Relaxed structures: Pnma SnS(100) on Cmc21 Ag5SbS4(010)

4 cells of SnS(100) on 1 of Ag5SbS4(010), with [010] along [100]; the film is strained by −1.7% and −3.1% in the plane and +1.9% along its normal. The learned potential PET-MAD placed the film on the substrate, for up to three pairs of terminations. DFT then relaxed up to 6 Å on each side of the interface, with the rest of the substrate held and the rest of the film rigid, and the same atoms of each slab alone.

The interface (40 Ag, 64 S, 8 Sb and 32 Sn atoms), relaxed in r2SCAN+rVV10:
144
Lattice="7.7867 0 0 0 8.5809 0 0 0 60.48" pbc="T T F"
S 1.813 5.192 6.755
S 5.956 5.189 6.768
Sb 7.779 3.807 7.501
Ag 3.875 4.402 7.962
Ag 1.422 7.134 8.2
Ag 6.361 7.132 8.204
Ag 2.388 1.204 9.34
Ag 5.392 1.193 9.339
S 3.89 7.453 9.348
S 7.785 0.291 9.405
S 7.784 4.599 9.906
S 3.894 3.061 10.044
Ag 2.436 5.645 10.445
Ag 5.348 5.655 10.452
Ag 1.413 3.012 11.313
Ag 6.367 3.009 11.305
Ag 3.892 8.3 11.707
Sb 7.786 7.984 11.789
S 1.805 0.867 12.59
S 5.982 0.867 12.59
S 2.088 5.157 12.985
S 5.699 5.157 12.985
Sb 3.893 3.683 13.757
Ag 0 4.242 14.084
Ag 2.474 7.235 14.345
Ag 5.313 7.235 14.345
Ag 1.484 1.396 15.103
Ag 6.303 1.396 15.103
S 0 7.349 15.476
S 3.893 0.312 15.678
S 3.893 4.603 16.057
S 0 3.059 16.259
Ag 1.484 5.687 16.631
Ag 6.303 5.687 16.631
Ag 2.474 2.945 17.39
Ag 5.313 2.945 17.39
Ag 0 8.533 17.65
Sb 3.893 7.973 17.977
S 2.088 0.867 18.749
S 5.699 0.867 18.749
S 1.805 5.157 19.145
S 5.982 5.157 19.145
Sb 0 3.683 19.917
Ag 3.893 4.242 20.244
Ag 1.42 7.235 20.504
Ag 6.367 7.235 20.504
Ag 2.409 1.396 21.263
Ag 5.377 1.396 21.263
S 3.893 7.349 21.635
S 0 0.312 21.837
S 0 4.603 22.216
S 3.893 3.059 22.418
Ag 2.409 5.687 22.791
Ag 5.377 5.687 22.791
Ag 1.42 2.945 23.549
Ag 6.367 2.945 23.549
Ag 3.893 8.533 23.81
Sb 0 7.973 24.137
S 1.805 0.867 24.909
S 5.982 0.867 24.909
S 2.088 5.157 25.304
S 5.699 5.157 25.304
Sb 3.894 3.71 26.118
Ag 0.002 3.99 26.18
Ag 2.474 7.289 26.585
Ag 5.303 7.29 26.591
Ag 1.45 1.372 27.471
Ag 6.304 1.373 27.477
S 7.78 7.342 27.794
S 3.88 0.316 27.958
S 3.887 4.644 28.487
S 7.771 3.188 28.559
Ag 1.483 5.517 28.604
Ag 6.296 5.512 28.605
Ag 2.478 2.927 29.703
Ag 5.277 2.919 29.714
Ag 7.755 0.094 29.867
Sb 3.864 8.036 30.337
S 2.032 0.899 30.989
S 5.7 0.888 31.001
Sn 1.849 2.502 33.685
Sn 5.757 2.506 33.689
Sn 1.863 6.816 33.677
Sn 5.739 6.814 33.681
S 7.696 0.729 34.086
S 3.804 0.777 34.115
S 3.801 5.043 34.057
S 7.695 5.089 34.054
S 1.864 7.205 36.242
S 5.74 7.205 36.245
S 1.845 2.901 36.295
S 5.758 2.901 36.299
Sn 3.801 4.653 36.646
Sn 3.802 0.383 36.678
Sn 7.696 0.374 36.654
Sn 7.695 4.663 36.654
Sn 1.858 1.31 39.374
Sn 5.751 1.31 39.374
Sn 1.858 5.6 39.374
Sn 5.751 5.6 39.374
S 3.802 3.045 39.733
S 7.695 3.045 39.733
S 3.802 7.335 39.733
S 7.695 7.335 39.733
S 1.854 0.903 41.983
S 5.747 0.903 41.983
S 1.854 5.194 41.983
S 5.747 5.194 41.983
Sn 3.801 3.457 42.34
Sn 7.694 3.457 42.34
Sn 3.801 7.747 42.34
Sn 7.694 7.747 42.34
Sn 1.847 2.491 45.055
Sn 5.741 2.491 45.055
Sn 1.847 6.782 45.055
Sn 5.741 6.782 45.055
S 3.798 0.757 45.43
S 7.691 0.757 45.43
S 3.798 5.048 45.43
S 7.691 5.048 45.43
S 1.85 2.901 47.662
S 5.743 2.901 47.662
S 1.85 7.191 47.662
S 5.743 7.191 47.662
Sn 3.796 0.346 48.037
Sn 7.689 0.346 48.037
Sn 3.796 4.637 48.037
Sn 7.689 4.637 48.037
Sn 1.847 1.214 50.796
Sn 5.741 1.214 50.796
Sn 1.847 5.504 50.796
Sn 5.741 5.504 50.796
S 3.793 2.969 51.155
S 7.687 2.969 51.155
S 3.793 7.26 51.155
S 7.687 7.26 51.155
S 1.849 0.813 53.358
S 5.742 0.813 53.358
S 1.849 5.104 53.358
S 5.742 5.104 53.358
Sn 3.796 3.332 53.734
Sn 7.689 3.332 53.734
Sn 3.796 7.622 53.734
Sn 7.689 7.622 53.734

The strained slab of Pnma SnS(100) alone (32 S and 32 Sn atoms), relaxed in r2SCAN+rVV10:
64
Lattice="7.7867 0 0 0 8.5809 0 0 0 33.6" pbc="T T F"
Sn 1.847 2.549 6.769
Sn 5.74 2.549 6.769
Sn 1.847 6.84 6.769
Sn 5.74 6.84 6.769
S 3.793 0.787 7.167
S 7.687 0.787 7.167
S 3.793 5.078 7.167
S 7.687 5.078 7.167
S 1.849 2.921 9.338
S 5.742 2.921 9.338
S 1.849 7.212 9.338
S 5.742 7.212 9.338
Sn 3.796 0.393 9.735
Sn 7.689 0.393 9.735
Sn 3.796 4.684 9.735
Sn 7.689 4.684 9.735
Sn 1.854 1.271 12.473
Sn 5.748 1.271 12.473
Sn 1.854 5.562 12.473
Sn 5.748 5.562 12.473
S 3.798 3.006 12.831
S 7.691 3.006 12.831
S 3.798 7.297 12.831
S 7.691 7.297 12.831
S 1.85 0.865 15.082
S 5.743 0.865 15.082
S 1.85 5.156 15.082
S 5.743 5.156 15.082
Sn 3.797 3.418 15.439
Sn 7.69 3.418 15.439
Sn 3.797 7.709 15.439
Sn 7.69 7.709 15.439
Sn 1.844 2.453 18.154
Sn 5.737 2.453 18.154
Sn 1.844 6.744 18.154
Sn 5.737 6.744 18.154
S 3.794 0.719 18.528
S 7.688 0.719 18.528
S 3.794 5.01 18.528
S 7.688 5.01 18.528
S 1.846 2.863 20.761
S 5.74 2.863 20.761
S 1.846 7.153 20.761
S 5.74 7.153 20.761
Sn 3.792 0.308 21.135
Sn 7.686 0.308 21.135
Sn 3.792 4.598 21.135
Sn 7.686 4.598 21.135
Sn 1.844 1.175 23.894
Sn 5.737 1.175 23.894
Sn 1.844 5.466 23.894
Sn 5.737 5.466 23.894
S 3.79 2.931 24.253
S 7.683 2.931 24.253
S 3.79 7.221 24.253
S 7.683 7.221 24.253
S 1.845 0.775 26.457
S 5.739 0.775 26.457
S 1.845 5.065 26.457
S 5.739 5.065 26.457
Sn 3.792 3.293 26.833
Sn 7.685 3.293 26.833
Sn 3.792 7.584 26.833
Sn 7.685 7.584 26.833
